Relaxed structures: P63/mmc YSF(10-10) on Fd-3m Ge(110)

1 cell of YSF(10-10) on 3 of Ge(110), with [1-210] along [1-10]; the film is strained by +1.6% and −0.6% in the plane and +0.1% along its normal. The learned potential PET-MAD placed the film on the substrate, for up to three pairs of terminations. DFT then relaxed up to 6 Å on each side of the interface, with the rest of the substrate held and the rest of the film rigid, and the same atoms of each slab alone.

The interface (24 F, 66 Ge, 6 H, 24 S and 24 Y atoms), relaxed in r2SCAN+rVV10:
144
Lattice="4.0008 0 0 0 16.974 0 0 0 57.6" pbc="T T F"
H 0.011 1.942 6.836
H 2.002 5.136 6.832
H 0.011 7.6 6.836
H 2.002 10.793 6.832
H 0.011 13.258 6.836
H 2.002 16.451 6.832
Ge 0.004 2.852 8.078
Ge 2.004 4.229 8.078
Ge 0.004 8.509 8.078
Ge 2.004 9.887 8.078
Ge 0.004 14.168 8.078
Ge 2.004 15.545 8.078
Ge 2.004 0.001 10.05
Ge 0.004 1.418 10.049
Ge 2.004 5.659 10.05
Ge 0.004 7.076 10.049
Ge 2.004 11.317 10.05
Ge 0.004 12.734 10.049
Ge 0.002 2.829 12.052
Ge 2.003 4.246 12.052
Ge 0.002 8.487 12.052
Ge 2.003 9.904 12.052
Ge 0.002 14.145 12.052
Ge 2.003 15.562 12.052
Ge 2 0 14.052
Ge 0 1.415 14.052
Ge 2 5.658 14.052
Ge 0 7.072 14.052
Ge 2 11.316 14.052
Ge 0 12.73 14.052
Ge 0 2.829 16.053
Ge 2 4.244 16.053
Ge 0 8.487 16.053
Ge 2 9.902 16.053
Ge 0 14.145 16.053
Ge 2 15.559 16.053
Ge 2 0 18.053
Ge 0 1.415 18.053
Ge 2 5.658 18.053
Ge 0 7.072 18.053
Ge 2 11.316 18.053
Ge 0 12.73 18.053
Ge 0 2.829 20.054
Ge 2 4.244 20.054
Ge 0 8.487 20.054
Ge 2 9.902 20.054
Ge 0 14.145 20.054
Ge 2 15.559 20.054
Ge 2 0 22.054
Ge 0 1.415 22.054
Ge 2 5.658 22.054
Ge 0 7.072 22.054
Ge 2 11.316 22.054
Ge 0 12.73 22.054
Ge 3.968 8.497 24.044
Ge 3.977 14.149 24.017
Ge 3.968 2.874 24.056
Ge 1.967 4.297 24.101
Ge 1.969 9.908 24.09
Ge 1.975 15.575 24.059
Ge 1.949 0.07 26.013
Ge 3.959 12.661 25.956
Ge 3.95 1.471 26.056
Ge 3.942 7.114 26.085
Ge 1.941 5.693 26.157
Ge 1.961 11.23 26.181
Ge 3.913 14.322 27.7
Ge 3.923 8.888 27.756
Ge 3.927 3.041 27.961
Ge 1.913 15.774 28.064
Ge 1.934 4.5 28.302
Ge 1.923 10.115 28.543
S 3.877 12.963 29.552
S 3.861 1.84 30.012
Y 3.872 15.905 30.423
F 1.875 14.573 30.943
Y 1.849 3.431 31.126
Y 1.87 12.29 31.19
F 1.828 7.694 31.317
F 1.857 16.876 31.416
S 3.86 10.641 32.233
S 3.849 4.968 32.255
Y 3.83 7.821 32.435
F 3.852 15.683 32.553
S 1.839 2.087 33.516
Y 1.846 16.271 33.617
F 1.833 8.227 33.651
S 1.841 13.461 33.714
F 3.833 7.343 34.641
Y 3.838 3.527 34.665
Y 3.841 11.93 34.684
F 3.841 16.619 34.7
S 1.838 4.939 35.867
Y 1.839 7.713 35.864
S 1.839 10.486 35.867
F 1.839 16.199 35.867
S 3.841 1.999 37.022
F 3.839 7.712 37.026
S 3.837 13.427 37.022
Y 3.839 16.2 37.03
Y 1.839 3.47 38.191
F 1.839 7.714 38.193
Y 1.839 11.957 38.19
F 1.839 16.201 38.193
S 3.839 4.939 39.359
Y 3.839 7.713 39.356
S 3.84 10.486 39.359
F 3.839 16.199 39.359
S 1.841 1.999 40.514
F 1.839 7.712 40.518
S 1.837 13.427 40.514
Y 1.839 16.2 40.522
Y 3.839 3.47 41.683
F 3.839 7.714 41.685
Y 3.839 11.957 41.683
F 3.839 16.201 41.685
Y 1.839 7.713 42.848
S 1.838 4.939 42.852
S 1.839 10.486 42.851
F 1.839 16.199 42.852
S 3.841 1.999 44.006
F 3.839 7.712 44.01
S 3.837 13.427 44.007
Y 3.839 16.2 44.014
Y 1.841 3.425 45.186
F 1.839 7.527 45.228
Y 1.84 12.031 45.185
F 1.839 15.815 45.223
S 3.841 4.958 46.191
S 3.84 10.494 46.231
F 3.842 16.692 46.226
Y 3.839 7.731 46.331
Y 1.835 16.269 47.433
F 1.838 8.175 47.538
S 1.842 2.092 47.642
S 1.84 13.443 47.591
F 3.838 7.102 48.464
Y 3.841 3.851 48.605
Y 3.844 11.731 48.593
F 3.839 16.134 48.572
Y 1.842 7.692 49.741
S 1.845 10.504 49.8
S 1.841 4.941 49.93
F 3.843 7.862 50.776

The strained slab of P63/mmc YSF(10-10) alone (24 F, 24 S and 24 Y atoms), relaxed in r2SCAN+rVV10:
72
Lattice="4.0008 0 0 0 16.974 0 0 0 35.84" pbc="T T F"
F 1.663 16.452 7.098
S 3.665 13.537 7.923
S 3.665 2.1 8.077
Y 3.663 16.283 8.132
Y 1.664 12.452 9.246
Y 1.665 3.353 9.253
F 1.664 7.752 9.31
F 1.664 15.7 9.402
S 3.664 10.695 10.222
S 3.664 5.055 10.27
F 3.665 16.744 10.334
Y 3.663 7.891 10.434
Y 1.664 16.323 11.537
S 1.663 2.109 11.608
F 1.664 8.307 11.641
S 1.663 13.557 11.666
F 3.664 7.436 12.641
F 3.664 16.14 12.637
Y 3.664 3.647 12.663
Y 3.664 12.012 12.664
S 1.663 5.04 13.847
Y 1.663 7.813 13.843
S 1.663 10.587 13.847
F 1.663 16.3 13.847
S 3.666 2.1 15.002
F 3.663 7.813 15.005
S 3.661 13.527 15.002
Y 3.663 16.301 15.009
Y 1.663 3.57 16.171
F 1.663 7.814 16.172
Y 1.663 12.057 16.17
F 1.663 16.302 16.172
S 3.663 5.04 17.339
Y 3.663 7.813 17.335
S 3.664 10.587 17.339
F 3.663 16.3 17.339
S 1.665 2.1 18.494
F 1.663 7.813 18.497
S 1.661 13.527 18.494
Y 1.663 16.301 18.501
Y 3.663 3.57 19.663
F 3.663 7.814 19.664
Y 3.663 12.057 19.662
F 3.663 16.302 19.664
S 1.663 5.04 20.831
Y 1.663 7.813 20.827
S 1.663 10.587 20.831
F 1.663 16.3 20.831
S 3.666 2.1 21.986
F 3.663 7.813 21.99
S 3.661 13.527 21.986
Y 3.663 16.301 21.994
Y 1.665 3.526 23.166
F 1.663 7.628 23.208
Y 1.664 12.132 23.164
F 1.664 15.915 23.202
S 3.665 5.059 24.17
S 3.664 10.595 24.211
F 3.666 16.792 24.206
Y 3.664 7.832 24.311
Y 1.659 16.37 25.413
F 1.662 8.276 25.517
S 1.666 2.193 25.621
S 1.664 13.544 25.57
F 3.662 7.203 26.443
Y 3.665 3.952 26.584
Y 3.668 11.832 26.572
F 3.663 16.235 26.551
Y 1.666 7.793 27.72
S 1.67 10.605 27.779
S 1.665 5.042 27.91
F 3.667 7.963 28.755
